Relaxed structures from a DFT study of these cases:
- an O vacancy with added 2 H near the interface of amorphous SiO2 on amorphous InGaZnO4 (model 2)
- an O vacancy near the interface of amorphous SiO2 on amorphous InGaZnO4 (model 2)

They can include metastable forms and reference structures, such as a clean host or a free molecule. Learned potentials proposed many of the starting structures, and made any amorphous part.

A periodic cell (Ga20H2In20O149Si35Zn20, charge +1, net moment 1 μB), relaxed in r2SCAN:
246
Lattice="11 0 0 0 11 0 0 0 26.7144" pbc="T T T"
In 8.394 5.759 0.077
In 10.995 9.037 0.072
Zn 9.029 1.162 0.236
O 6.991 1.434 0.161
O 3.531 9.053 0.154
O 7.259 3.929 0.531
Zn 10.739 3.514 0.612
O 6.716 6.889 0.747
Zn 5.89 0.143 0.948
O 6.799 9.463 0.913
O 9.743 10.553 1.006
Ga 2.551 10.517 1.102
Zn 2.667 7.562 1.233
O 9.747 7.826 1.32
Zn 2.364 2.562 1.708
O 3.963 6.25 1.704
O 4.233 0.054 1.791
O 9.558 2.417 1.81
O 1.45 9.176 1.819
O 1.029 4.087 2.014
O 1.624 0.857 2.15
O 9.079 5.335 2.097
Zn 10.717 6.553 2.344
In 8.494 9.24 2.275
Zn 10.566 0.731 2.447
In 7.905 3.449 2.588
In 5.733 6.669 2.594
O 3.505 3.324 3.001
O 1.487 6.835 2.961
In 2.843 5.254 3.194
O 6.612 2.029 3.387
O 7.471 7.656 3.473
Ga 4.567 10.276 3.46
Ga 1.617 8.594 3.638
O 8.941 10.83 3.558
O 6.765 5.084 3.66
O 3.523 8.776 3.727
In 0.066 3.608 3.782
Ga 8.503 6 3.837
O 6.364 10.202 3.766
Zn 4.826 2.417 4.016
Zn 1.924 0.816 4.209
O 0.191 1.649 4.284
Ga 7.368 0.681 4.429
O 9.164 4.078 4.418
O 4.455 6.276 4.427
O 10.068 6.755 4.444
O 3.849 0.648 4.477
O 0.909 10.016 4.624
O 1.542 4.644 5.103
Zn 6.881 8.702 5.122
Zn 10.096 0.119 5.156
Ga 5.751 5.177 5.344
Ga 3.716 7.741 5.444
O 4.591 3.663 5.624
O 1.781 7.786 5.567
O 8.632 1.356 5.668
O 5.022 9.038 5.98
Ga 2.782 3.637 6.144
In 0.251 6.326 6.122
O 8.296 9.575 6.135
O 6.168 0.962 6.219
O 6.669 6.77 6.181
O 2.424 1.815 6.364
In 9.052 3.259 6.424
O 7.067 4.263 6.417
In 4.273 0.11 6.492
Ga 1.082 9.475 6.466
O 10.982 10.97 6.947
O 3.972 6.695 7.017
Zn 6.136 2.701 7.173
O 9.582 5.309 7.151
Zn 7.844 0.401 7.287
Ga 7.776 5.819 7.341
O 2.675 9.914 7.263
Ga 0.909 1.47 7.417
O 10.884 2.991 7.469
Zn 5.549 7.779 7.496
O 10.873 8.338 7.503
Ga 9.059 8.86 7.601
O 2.763 4.149 7.915
O 8.024 2.29 8.139
O 1.059 6.129 8.228
Ga 2.965 5.989 8.343
O 8.291 7.402 8.439
O 4.4 0.635 8.577
Zn 0.104 4.471 8.692
O 8.353 10.143 8.805
Zn 3.306 2.518 8.853
O 5.365 3.058 8.902
O 1.641 1.424 9.13
O 7.223 5.253 9.086
O 5.411 8.743 9.083
In 3.54 9.744 9.152
Ga 0.658 7.819 9.265
O 2.587 7.784 9.533
O 4.255 5.827 9.735
Ga 8.522 2.763 9.815
Ga 5.64 4.626 9.78
Ga 8.755 6.185 9.864
Zn 9.811 10.61 10.015
O 0.45 9.565 10.103
O 9.459 4.409 10.197
O 9.847 1.542 10.278
In 7.032 8.991 10.318
In 5.23 1.347 10.399
O 10.426 7.017 10.422
Ga 0.61 1.995 10.509
O 0.98 3.843 10.716
O 3.77 2.807 10.847
Ga 3.766 7.141 11.047
O 3.524 10.671 11.041
O 7.234 2.304 11.113
O 7.945 7.132 11.252
O 6.125 10.691 11.33
H 5.974 4.716 11.466
O 8.707 9.796 11.54
Ga 2.641 3.964 11.617
In 1.603 10.177 11.731
O 5.387 7.893 11.825
Zn 10.534 4.599 11.887
O 0.898 1.142 12.098
O 3.016 5.74 12.113
In 9.722 8.072 12.241
O 2.791 8.33 12.212
In 7.681 0.555 12.398
Zn 6.532 3.512 12.663
In 4.437 9.696 12.733
In 6.782 6.597 12.884
O 10.888 6.26 12.995
Zn 1.745 7.006 13.17
O 0.34 9.041 13.265
O 2.262 3.596 13.361
O 7.897 4.775 13.443
O 6.196 1.839 13.502
O 10.174 3.526 13.568
O 9.09 0.799 13.795
O 2.455 10.476 13.778
In 0.837 2.148 13.897
H 10.663 6.048 13.919
O 8.343 7.624 13.922
In 3.74 4.917 14.158
O 5.582 10.48 14.223
O 5.376 6.436 14.389
Si 8.98 4.132 14.52
Si 1.162 9.829 14.473
Si 5.594 0.997 14.775
O 0.204 0.046 15.003
O 2.376 6.465 15
Si 9.563 0.078 15.133
O 4.143 1.591 15.202
O 8.129 3.107 15.411
Si 8.236 8.203 15.444
O 8.937 9.633 15.382
O 9.694 5.142 15.613
O 1.607 2.457 15.716
O 4.075 8.32 15.714
O 1.448 8.824 15.693
Si 5.347 7.322 15.763
O 6.678 8.199 15.889
Si 2.585 7.724 16.032
O 6.594 1.131 16.062
Si 3.126 2.414 16.149
O 3.813 3.979 16.209
O 9.243 0.962 16.434
Si 7.944 1.913 16.494
O 8.988 7.367 16.585
O 5.105 6.212 16.922
Si 9.357 5.876 17.06
Si 4.61 4.76 17.438
O 2.535 7.445 17.609
O 3.138 1.885 17.658
O 8.141 5.126 17.809
O 5.868 3.888 17.877
O 7.963 2.483 17.997
O 10.537 6.04 18.146
O 0.73 0.745 18.416
Si 7.358 3.887 18.505
O 3.608 4.865 18.669
Si 2.005 1.728 18.795
Si 2.541 7.886 19.173
O 1.403 3.154 19.26
O 9.851 9.741 19.259
O 2.95 9.428 19.414
Si 10.845 0.012 19.577
Si 10.829 6.489 19.697
O 1.081 7.5 19.721
O 2.882 1.042 19.973
O 3.596 7.042 20.043
O 7.37 3.946 20.109
Si 3.771 5.453 20.179
O 9.92 1.099 20.365
O 9.653 7.375 20.399
O 0.118 5.109 20.51
Si 2.549 10.559 20.519
Si 9.275 8.945 20.603
O 0.952 10.466 20.639
Si 1.254 3.953 20.663
O 5.236 5.253 20.751
O 7.686 9.01 20.975
O 2.642 4.707 21.05
Si 6.489 4.473 21.374
Si 9.393 0.549 21.807
O 0.976 2.824 21.785
O 9.814 9.932 21.837
O 7.771 0.506 21.901
O 3.197 10.422 21.964
O 5.893 3.249 22.243
Si 7.238 9.982 22.231
O 7.34 5.497 22.252
O 5.649 9.85 22.327
O 10.042 1.472 22.959
Si 4.398 10.595 23.01
Si 0.458 2.237 23.189
O 4.86 1.104 23.341
O 9.614 4.968 23.404
O 8.842 7.392 23.381
Si 8.263 5.875 23.521
Si 5.314 2.623 23.599
O 7.838 9.708 23.723
O 1.392 1.204 24.04
O 3.965 3.364 24.18
O 0.469 3.465 24.227
O 0.938 5.997 24.289
Si 8.879 8.656 24.394
O 3.897 9.924 24.384
Si 10.777 4.882 24.497
O 6.462 2.791 24.747
O 3.209 7.356 24.813
O 7.544 5.624 24.918
O 10.31 9.181 24.852
Si 2.054 6.373 25.399
Si 4.003 8.662 25.376
O 5.585 8.314 25.46
Si 1.215 1.265 25.664
Si 3.476 3.525 25.711
O 8.171 8.16 25.802
O 2.763 4.96 25.917
O 10.232 4.901 26.05
O 10.797 1.832 26.211
O 2.392 2.363 26.258
O 1.537 10.805 26.272
Si 6.377 2.892 26.368
O 1.3 7.141 26.609
Si 6.744 8.234 26.55
O 4.772 3.178 26.669

A periodic cell (Ga20H2In20O149Si35Zn20, charge +2), relaxed in r2SCAN:
246
Lattice="11 0 0 0 11 0 0 0 26.7144" pbc="T T T"
In 10.964 9.011 0.05
In 8.399 5.775 0.098
O 3.51 9.038 0.143
Zn 9.01 1.139 0.215
O 6.977 1.445 0.163
Zn 10.72 3.493 0.589
O 7.238 3.94 0.555
O 6.716 6.897 0.76
Zn 5.858 0.148 0.917
O 6.751 9.46 0.916
O 9.707 10.522 0.994
Ga 2.523 10.493 1.066
Zn 2.648 7.546 1.219
O 9.709 7.783 1.292
Zn 2.346 2.539 1.663
O 3.943 6.235 1.701
O 4.198 0.051 1.772
O 9.561 2.396 1.83
O 1.428 9.159 1.811
O 1.017 4.071 1.989
O 1.581 0.837 2.115
O 9.071 5.306 2.117
Zn 10.694 6.53 2.334
In 8.455 9.201 2.255
Zn 10.536 0.687 2.422
In 7.88 3.415 2.583
In 5.714 6.638 2.591
O 3.464 3.283 2.99
O 1.459 6.811 2.956
In 2.811 5.221 3.162
O 6.591 1.991 3.389
Ga 4.537 10.248 3.421
O 7.445 7.618 3.488
Ga 1.594 8.565 3.628
O 8.921 10.774 3.558
In 0.029 3.561 3.73
O 6.743 5.051 3.665
Ga 8.482 5.963 3.847
O 3.495 8.757 3.75
O 6.325 10.149 3.765
Zn 4.793 2.381 3.988
Zn 1.905 0.746 4.12
O 0.217 1.628 4.32
Ga 7.343 0.625 4.417
O 9.147 4.036 4.416
O 4.42 6.239 4.432
O 3.804 0.605 4.474
O 10.03 6.738 4.459
O 0.877 9.98 4.618
Zn 10.108 0.098 5.132
O 1.496 4.625 5.078
Zn 6.851 8.646 5.123
Ga 5.731 5.138 5.337
Ga 3.68 7.685 5.457
O 4.564 3.637 5.59
O 1.743 7.755 5.573
O 8.623 1.288 5.657
O 5.017 8.949 6.008
Ga 2.758 3.682 6.115
In 0.216 6.297 6.108
O 6.169 0.857 6.163
O 6.619 6.672 6.242
O 8.229 9.495 6.193
In 9.039 3.188 6.395
O 7.049 4.18 6.411
In 4.29 10.972 6.443
O 2.499 1.843 6.51
Ga 1.047 9.434 6.467
O 10.976 10.946 6.945
Zn 6.141 2.59 7.058
O 3.912 6.678 7.056
O 9.526 5.234 7.168
Zn 7.853 0.309 7.277
O 2.643 9.873 7.267
Ga 0.891 1.435 7.426
Ga 7.69 5.681 7.42
O 10.864 2.943 7.461
Zn 5.517 7.707 7.541
O 10.819 8.312 7.524
Ga 8.988 8.741 7.641
O 2.74 4.165 7.9
O 8.001 2.21 8.126
O 0.997 6.12 8.228
Zn 3.323 2.318 8.426
Ga 2.897 5.982 8.38
O 4.466 0.477 8.527
O 8.214 7.259 8.465
Zn 10.974 4.499 8.583
O 5.214 2.928 8.698
O 8.322 10.041 8.849
O 1.701 1.43 9.138
O 7.101 5.07 9.225
O 5.337 8.586 9.189
In 3.514 9.685 9.159
Ga 0.606 7.804 9.282
O 2.536 7.755 9.563
Ga 5.418 4.422 9.741
Ga 8.544 2.729 9.779
O 4.153 5.762 9.83
Ga 8.694 6.12 9.923
Zn 9.76 10.621 10.049
O 0.397 9.549 10.141
O 9.925 1.557 10.203
O 9.523 4.381 10.175
In 5.197 1.351 10.322
O 10.382 6.996 10.438
In 6.992 8.962 10.367
Ga 0.665 2.059 10.491
O 1.168 3.847 10.833
O 4.44 3.269 11.05
O 3.511 10.776 11.008
O 7.25 2.292 11.064
Ga 3.806 7.173 11.091
O 7.909 7.136 11.252
O 6.082 10.71 11.288
Ga 2.869 4.055 11.608
O 8.666 9.814 11.592
In 1.596 10.223 11.698
Zn 10.63 4.629 11.874
O 5.39 7.932 11.933
H 6.026 4.957 11.952
O 0.939 1.186 12.075
In 9.688 8.077 12.234
O 2.814 8.424 12.172
O 3.053 5.823 12.269
In 7.556 0.521 12.48
Zn 6.761 3.547 12.554
In 4.449 9.783 12.721
In 6.756 6.48 12.881
O 10.91 6.292 12.984
Zn 1.668 7.217 13.159
O 2.648 3.473 13.344
O 0.392 9.027 13.297
O 6.204 2.027 13.534
O 8.097 4.74 13.482
O 10.383 3.548 13.597
O 8.991 0.832 13.825
O 2.462 10.564 13.755
In 1.009 2.167 13.866
H 10.684 6.087 13.91
O 8.342 7.539 13.875
O 5.697 10.631 14.118
In 3.457 5.101 14.314
O 5.289 6.239 14.433
Si 1.176 9.916 14.47
Si 9.167 4.12 14.559
Si 5.643 1.125 14.77
O 0.182 0.131 14.919
Si 9.537 0.068 15.107
O 2.182 6.603 15.056
O 4.161 1.593 15.234
O 8.995 9.568 15.263
Si 8.236 8.164 15.373
O 8.361 3.087 15.48
O 9.841 5.176 15.636
O 4.068 8.291 15.617
O 1.676 2.613 15.692
Si 5.33 7.277 15.72
O 6.644 8.183 15.708
O 1.493 9.013 15.759
O 6.621 1.235 16.065
Si 2.559 7.846 16.073
Si 3.182 2.476 16.159
O 3.916 4.04 16.172
O 9.217 0.83 16.483
Si 8.02 1.907 16.533
O 8.906 7.344 16.57
O 5.138 6.281 16.978
Si 9.425 5.9 17.067
Si 4.689 4.801 17.458
O 2.575 7.557 17.636
O 3.153 1.973 17.668
O 8.271 5.088 17.843
O 5.955 3.936 17.867
O 8.011 2.462 18.039
O 10.605 6.171 18.13
O 0.749 0.801 18.401
Si 7.437 3.883 18.534
O 3.644 4.87 18.652
Si 2.012 1.789 18.801
Si 2.588 7.946 19.221
O 9.871 9.788 19.237
O 1.396 3.209 19.257
O 3.002 9.48 19.474
Si 10.853 0.065 19.56
Si 10.863 6.56 19.705
O 1.135 7.546 19.771
O 2.895 1.104 19.972
O 3.657 7.062 20.026
O 7.408 3.949 20.135
Si 3.792 5.469 20.167
O 9.918 1.148 20.342
O 9.678 7.434 20.394
O 0.114 5.161 20.497
Si 2.559 10.631 20.543
Si 9.282 8.999 20.581
O 0.961 10.529 20.626
Si 1.248 4.006 20.662
O 5.252 5.232 20.73
O 7.691 9.052 20.941
O 2.642 4.757 21.033
Si 6.498 4.468 21.384
Si 9.38 0.595 21.781
O 0.973 2.88 21.787
O 9.814 9.983 21.816
O 7.758 0.541 21.875
O 3.182 10.518 21.998
O 5.896 3.24 22.243
Si 7.227 10.014 22.199
O 7.311 5.505 22.28
O 5.636 9.877 22.291
O 10.022 1.519 22.936
Si 4.407 10.617 23.023
Si 0.444 2.266 23.176
O 4.903 1.102 23.405
O 9.586 4.973 23.415
O 8.819 7.405 23.382
Si 8.243 5.89 23.539
Si 5.326 2.635 23.611
O 7.822 9.733 23.692
O 1.368 1.214 24.017
O 3.963 3.367 24.174
O 0.452 3.47 24.241
O 0.91 6.002 24.281
Si 8.852 8.681 24.379
O 3.903 9.915 24.38
Si 10.753 4.886 24.501
O 6.47 2.839 24.759
O 3.181 7.351 24.798
O 10.287 9.198 24.837
O 7.539 5.653 24.947
Si 2.031 6.367 25.387
Si 3.986 8.647 25.363
O 5.559 8.278 25.459
Si 1.192 1.255 25.639
Si 3.46 3.522 25.699
O 8.145 8.209 25.797
O 2.74 4.954 25.908
O 10.22 4.901 26.059
O 10.774 1.812 26.205
O 2.374 2.353 26.243
O 1.514 10.791 26.243
Si 6.363 2.91 26.376
Si 6.72 8.233 26.546
O 1.279 7.133 26.602
O 4.752 3.175 26.669

A periodic cell (Ga20H2In20O149Si35Zn20), relaxed in r2SCAN:
246
Lattice="11 0 0 0 11 0 0 0 26.7144" pbc="T T T"
In 8.393 5.756 0.063
In 0.006 9.049 0.078
Zn 9.035 1.169 0.236
O 6.995 1.429 0.151
O 3.538 9.057 0.16
O 7.265 3.925 0.509
Zn 10.742 3.522 0.615
O 6.71 6.886 0.734
O 6.823 9.468 0.903
Zn 5.91 0.149 0.98
O 9.757 10.564 1
Ga 2.561 10.528 1.115
Zn 2.67 7.569 1.241
O 9.758 7.842 1.322
Zn 2.37 2.567 1.726
O 3.973 6.254 1.69
O 4.245 0.055 1.8
O 9.552 2.421 1.787
O 1.451 9.188 1.817
O 1.033 4.09 2.012
O 9.081 5.344 2.075
O 1.641 0.864 2.159
Zn 10.723 6.567 2.349
In 8.508 9.253 2.28
Zn 10.578 0.748 2.452
In 7.911 3.457 2.582
In 5.739 6.678 2.589
O 1.504 6.849 2.946
O 3.539 3.343 2.977
In 2.859 5.265 3.194
O 6.618 2.034 3.371
O 7.482 7.664 3.458
Ga 4.582 10.283 3.477
O 8.955 10.849 3.546
O 6.771 5.094 3.646
Ga 1.623 8.608 3.64
O 3.532 8.784 3.703
O 6.388 10.219 3.749
In 0.083 3.633 3.798
Ga 8.511 6.006 3.825
Zn 4.837 2.43 4.026
Zn 1.936 0.847 4.254
O 0.186 1.663 4.258
Ga 7.38 0.701 4.434
O 9.166 4.091 4.393
O 4.468 6.292 4.408
O 10.087 6.758 4.415
O 3.876 0.659 4.486
O 0.924 10.038 4.622
O 1.559 4.668 5.083
Zn 6.907 8.713 5.12
Zn 10.099 0.121 5.158
Ga 5.755 5.192 5.341
Ga 3.729 7.759 5.426
O 4.585 3.686 5.608
O 1.794 7.805 5.551
O 8.652 1.381 5.654
O 5.035 9.06 5.939
Ga 2.782 3.647 6.136
In 0.252 6.359 6.131
O 8.339 9.593 6.102
O 6.193 1.001 6.221
O 6.676 6.796 6.157
O 2.394 1.828 6.291
In 9.063 3.291 6.416
O 7.068 4.285 6.399
In 4.317 0.127 6.509
Ga 1.105 9.502 6.469
O 10.998 10.994 6.938
O 3.986 6.706 6.985
O 9.586 5.338 7.093
Zn 6.161 2.74 7.229
Zn 7.872 0.44 7.294
Ga 7.79 5.853 7.322
O 2.704 9.942 7.252
Ga 0.917 1.5 7.405
O 10.909 3.032 7.439
Zn 5.553 7.798 7.482
O 10.896 8.357 7.484
Ga 9.077 8.894 7.594
O 2.757 4.152 7.903
O 8.052 2.332 8.11
O 1.073 6.14 8.217
Ga 2.984 5.997 8.32
O 8.325 7.426 8.411
O 4.426 0.697 8.586
Zn 0.171 4.458 8.725
O 8.372 10.178 8.782
Zn 3.349 2.555 8.885
O 5.374 3.139 8.938
O 7.258 5.287 9.049
O 5.46 8.871 8.989
O 1.676 1.445 9.095
In 3.554 9.793 9.158
Ga 0.676 7.841 9.264
O 2.602 7.815 9.5
O 4.282 5.864 9.679
Ga 8.543 2.759 9.809
Ga 8.779 6.202 9.846
Ga 5.703 4.692 9.852
Zn 9.818 10.614 10.02
O 0.473 9.591 10.078
O 9.898 1.551 10.224
O 9.477 4.417 10.182
In 7.006 9.016 10.341
In 5.297 1.404 10.426
O 10.446 7.033 10.413
Ga 0.656 1.979 10.497
O 0.989 3.838 10.691
O 3.736 2.761 10.881
O 7.254 2.197 11.008
Ga 3.757 7.137 11.009
O 3.505 10.658 11.046
O 7.969 7.139 11.241
H 6.046 4.859 11.439
O 6.104 10.69 11.396
O 8.707 9.812 11.525
Ga 2.636 3.953 11.64
O 5.399 7.91 11.679
In 1.602 10.148 11.751
Zn 10.54 4.589 11.88
O 0.908 1.134 12.094
O 3.039 5.727 12.069
O 2.792 8.298 12.213
In 9.698 8.069 12.256
In 7.716 0.629 12.372
In 4.462 9.658 12.701
In 6.739 6.536 12.807
O 10.899 6.248 12.992
Zn 1.795 6.929 13.176
O 0.311 9.047 13.251
O 2.159 3.675 13.372
O 10.105 3.52 13.549
Zn 6.045 3.636 13.545
O 6.223 1.736 13.575
O 7.779 4.767 13.586
O 9.129 0.779 13.797
O 2.446 10.429 13.791
In 0.799 2.167 13.876
H 10.677 6.016 13.912
O 8.289 7.607 13.904
In 3.855 4.873 14.126
O 5.277 6.781 14.235
O 5.519 10.363 14.293
Si 8.931 4.098 14.543
Si 1.149 9.788 14.478
Si 5.583 0.875 14.824
O 2.458 6.438 15.001
O 0.204 10.994 15.044
Si 9.57 0.041 15.137
O 4.151 1.538 15.23
O 8.085 3.041 15.423
Si 8.215 8.174 15.43
O 8.92 9.603 15.371
O 1.585 2.361 15.701
O 9.698 5.048 15.657
Si 5.322 7.396 15.725
O 1.409 8.745 15.676
O 4.045 8.373 15.89
O 6.692 8.187 15.98
O 6.583 1.033 16.117
Si 3.1 2.355 16.146
Si 2.575 7.687 16.055
O 3.726 3.921 16.24
O 9.236 0.916 16.448
Si 7.925 1.847 16.513
O 9.014 7.323 16.537
O 5.099 6.13 16.747
Si 9.346 5.843 17.06
Si 4.59 4.733 17.379
O 2.444 7.377 17.63
O 3.108 1.809 17.655
O 5.85 3.86 17.829
O 8.116 5.113 17.813
O 7.946 2.453 18.006
O 10.505 6.021 18.172
O 0.7 0.716 18.433
Si 7.329 3.864 18.48
O 3.647 4.894 18.655
Si 1.983 1.694 18.793
O 1.398 3.134 19.246
Si 2.492 7.862 19.174
O 9.831 9.711 19.284
O 2.896 9.411 19.398
Si 10.82 10.986 19.594
Si 10.8 6.465 19.717
O 1.044 7.486 19.766
O 2.853 1.021 19.988
O 7.322 3.929 20.087
O 3.565 7.048 20.053
Si 3.773 5.461 20.168
O 9.894 1.076 20.378
O 9.623 7.346 20.429
O 0.109 5.081 20.52
Si 2.522 10.534 20.52
Si 1.256 3.933 20.649
Si 9.256 8.919 20.628
O 0.926 10.451 20.665
O 5.227 5.286 20.779
O 2.646 4.688 21.023
O 7.668 8.998 21
Si 6.477 4.474 21.364
Si 9.385 0.533 21.827
O 0.983 2.802 21.774
O 7.763 0.497 21.932
O 9.796 9.913 21.86
O 3.19 10.38 21.956
O 5.879 3.253 22.237
O 7.365 5.477 22.231
Si 7.229 9.972 22.256
O 5.641 9.843 22.351
O 10.048 1.463 22.966
Si 4.378 10.589 23.009
Si 0.467 2.229 23.184
O 4.827 1.109 23.311
O 9.635 4.971 23.391
O 8.845 7.387 23.374
Si 8.276 5.864 23.506
Si 5.299 2.62 23.588
O 7.832 9.695 23.745
O 1.401 1.2 24.039
O 3.96 3.369 24.177
O 0.486 3.467 24.21
O 0.955 5.999 24.284
Si 8.886 8.643 24.398
O 3.884 9.934 24.392
Si 10.794 4.882 24.489
O 6.453 2.768 24.734
O 3.224 7.361 24.816
O 7.552 5.604 24.898
O 10.315 9.17 24.854
Si 2.065 6.38 25.401
Si 4.009 8.671 25.384
O 5.595 8.336 25.456
Si 1.223 1.269 25.665
Si 3.479 3.529 25.711
O 8.18 8.131 25.8
O 2.771 4.965 25.917
O 10.241 4.901 26.036
O 10.804 1.84 26.198
O 2.397 2.369 26.254
O 1.548 10.812 26.277
Si 6.38 2.884 26.357
Si 6.753 8.237 26.549
O 1.308 7.15 26.604
O 4.779 3.179 26.661

A periodic cell (Ga20H2In20O149Si35Zn20, charge +2), relaxed in r2SCAN:
246
Lattice="11 0 0 0 11 0 0 0 26.7144" pbc="T T T"
In 10.963 9.032 0.029
In 8.414 5.81 0.093
Zn 9 1.161 0.204
O 6.969 1.48 0.187
O 3.523 9.052 0.154
Zn 10.721 3.51 0.572
O 7.222 3.98 0.562
O 6.718 6.924 0.74
Zn 5.849 0.167 0.915
O 6.751 9.487 0.895
O 9.701 10.54 0.971
Ga 2.52 10.511 1.059
Zn 2.649 7.568 1.218
O 9.703 7.798 1.263
Zn 2.335 2.546 1.66
O 3.936 6.235 1.672
O 4.188 0.085 1.769
O 9.565 2.415 1.817
O 1.415 9.181 1.798
O 1.018 4.092 1.975
O 1.57 0.847 2.112
O 9.085 5.324 2.093
In 8.456 9.222 2.228
Zn 10.704 6.556 2.302
Zn 10.535 0.7 2.405
In 7.881 3.434 2.564
In 5.704 6.658 2.553
O 1.462 6.834 2.946
O 3.438 3.281 3.002
In 2.8 5.229 3.133
O 6.595 2.014 3.385
O 7.439 7.64 3.446
Ga 4.535 10.264 3.414
O 8.932 10.796 3.534
O 6.739 5.075 3.621
Ga 1.6 8.594 3.608
In 0.022 3.574 3.708
O 3.505 8.761 3.699
O 6.33 10.175 3.723
Ga 8.481 5.992 3.803
Zn 4.789 2.377 3.96
Zn 1.907 0.779 4.117
O 0.21 1.648 4.311
Ga 7.351 0.634 4.386
O 9.139 4.063 4.381
O 4.404 6.247 4.403
O 10.027 6.782 4.405
O 3.805 0.613 4.476
O 0.896 10.008 4.608
Zn 10.108 0.114 5.12
O 1.5 4.645 5.052
Zn 6.848 8.67 5.076
Ga 5.727 5.157 5.281
Ga 3.689 7.699 5.423
O 1.765 7.79 5.547
O 8.611 1.306 5.637
O 4.576 3.647 5.567
In 0.232 6.339 6.031
O 5.006 8.983 5.95
Ga 2.76 3.688 6.085
O 8.231 9.538 6.123
O 6.156 0.873 6.155
O 6.613 6.707 6.157
In 9.015 3.208 6.353
O 7.054 4.217 6.361
O 2.498 1.854 6.489
Ga 1.076 9.471 6.452
In 4.281 10.996 6.462
O 10.984 10.965 6.928
Zn 6.099 2.641 6.958
O 3.92 6.714 7.046
O 9.527 5.28 7.065
Zn 7.833 0.357 7.256
Ga 7.7 5.739 7.327
O 2.657 9.887 7.301
Ga 0.885 1.461 7.417
O 10.852 2.964 7.372
O 10.821 8.329 7.448
Zn 5.536 7.742 7.479
Ga 9.002 8.795 7.564
O 2.749 4.182 7.865
O 7.968 2.243 8.132
O 1.016 6.154 8.168
Zn 3.318 2.332 8.429
Zn 10.937 4.545 8.435
Ga 2.901 5.992 8.353
O 8.209 7.315 8.37
O 4.46 0.552 8.569
O 5.213 3.017 8.609
O 8.342 10.094 8.778
O 1.695 1.469 9.116
O 7.049 5.17 9.143
O 5.391 8.69 9.07
Ga 0.584 7.827 9.204
In 3.555 9.721 9.196
Ga 5.383 4.52 9.646
O 2.493 7.798 9.623
Ga 8.618 2.755 9.757
O 4.09 5.814 9.846
Ga 8.611 6.157 9.834
O 9.53 4.436 10.008
Zn 9.748 10.659 10.022
O 9.98 1.575 10.135
O 0.316 9.514 10.084
In 5.451 1.518 10.202
O 10.357 6.934 10.307
In 7.005 9.063 10.26
Ga 0.7 2.082 10.518
O 1.278 3.862 10.784
O 4.596 3.364 11.012
O 7.386 2.363 11.123
O 3.404 10.608 11.077
Ga 3.574 7.179 11.175
O 7.83 7.179 11.173
O 6.095 10.808 11.164
Zn 10.96 5.184 11.356
O 8.651 9.796 11.539
Ga 2.969 4.008 11.606
In 1.469 10.111 11.696
O 5.193 8.015 11.869
O 0.962 1.12 12.031
H 6.327 4.935 12.175
In 9.63 8.032 12.24
O 3.005 5.75 12.315
O 2.615 8.325 12.391
In 7.51 0.43 12.524
Zn 7.087 3.546 12.722
In 6.527 6.674 12.77
In 4.259 9.774 12.818
O 10.713 6.29 12.876
O 2.848 3.318 13.303
Zn 1.415 7.057 13.33
O 0.252 9.104 13.297
H 9.118 5.3 13.397
O 6.336 2.06 13.62
O 8.533 4.624 13.81
O 8.168 7.52 13.81
O 2.335 10.648 13.845
In 1.275 1.936 13.899
O 10.565 3.075 13.909
O 8.783 0.445 14.033
O 5.683 10.657 14.01
In 3.441 4.996 14.351
O 5.259 6.238 14.432
Si 1.072 9.876 14.51
Si 5.692 1.108 14.781
Si 9.556 3.775 14.899
O 0.104 0.035 15.098
O 2.197 6.473 15.138
O 4.204 1.539 15.242
Si 9.479 10.802 15.295
Si 8.204 7.943 15.393
O 9.162 9.225 15.498
O 4.04 8.271 15.606
O 1.824 2.657 15.7
O 8.441 2.902 15.669
Si 5.315 7.269 15.726
O 6.629 8.181 15.747
O 1.445 8.87 15.697
O 10.204 4.785 15.997
O 6.585 1.123 16.129
Si 2.55 7.771 16.085
Si 3.298 2.453 16.213
O 4.078 3.985 16.199
O 8.709 6.82 16.403
O 9.101 0.542 16.672
Si 7.994 1.71 16.673
O 5.149 6.287 16.99
Si 9.548 5.682 17.189
Si 4.798 4.79 17.483
O 3.235 1.942 17.717
O 2.578 7.578 17.662
O 6.108 4.006 17.898
O 8.565 4.822 18.124
O 7.917 2.246 18.184
O 10.622 6.368 18.173
O 0.786 0.824 18.414
Si 7.517 3.731 18.662
O 3.728 4.829 18.658
Si 2.055 1.803 18.822
Si 2.636 7.968 19.242
O 1.442 3.234 19.252
O 9.887 9.812 19.262
O 3.054 9.502 19.498
Si 10.877 0.088 19.565
Si 10.908 6.634 19.761
O 1.202 7.588 19.855
O 2.906 1.127 20.021
O 3.726 7.066 19.993
Si 3.848 5.474 20.156
O 9.951 1.183 20.343
O 7.404 3.791 20.256
O 0.151 5.194 20.483
O 9.734 7.487 20.49
Si 9.308 9.045 20.621
O 0.979 10.53 20.625
Si 2.576 10.642 20.562
Si 1.285 4.04 20.653
O 5.305 5.241 20.725
O 2.68 4.789 21.023
O 7.711 9.099 20.959
Si 6.495 4.438 21.431
Si 9.392 0.651 21.783
O 1.002 2.922 21.785
O 9.829 10.044 21.844
O 7.77 0.593 21.877
O 3.178 10.522 22.026
Si 7.237 10.068 22.206
O 5.823 3.255 22.289
O 7.318 5.487 22.3
O 5.645 9.928 22.301
O 10.03 1.586 22.931
Si 4.403 10.631 23.045
Si 0.463 2.308 23.171
O 9.606 5.01 23.411
O 8.795 7.436 23.369
O 4.874 1.113 23.467
Si 8.252 5.91 23.54
Si 5.283 2.649 23.657
O 7.83 9.781 23.699
O 1.372 1.241 24.012
O 3.924 3.386 24.209
O 0.477 3.505 24.244
O 0.921 6.036 24.279
Si 8.854 8.71 24.365
O 3.892 9.917 24.391
Si 10.768 4.916 24.498
O 6.44 2.868 24.787
O 3.195 7.351 24.818
O 10.297 9.211 24.815
O 7.557 5.673 24.951
Si 2.029 6.386 25.4
O 5.566 8.296 25.442
Si 3.991 8.654 25.372
Si 1.183 1.269 25.632
Si 3.435 3.543 25.734
O 8.153 8.24 25.786
O 2.711 4.97 25.944
O 10.233 4.928 26.055
O 10.762 1.826 26.188
O 1.511 10.806 26.235
O 2.356 2.364 26.262
Si 6.343 2.941 26.402
Si 6.727 8.259 26.528
O 1.272 7.162 26.605
O 4.73 3.199 26.703
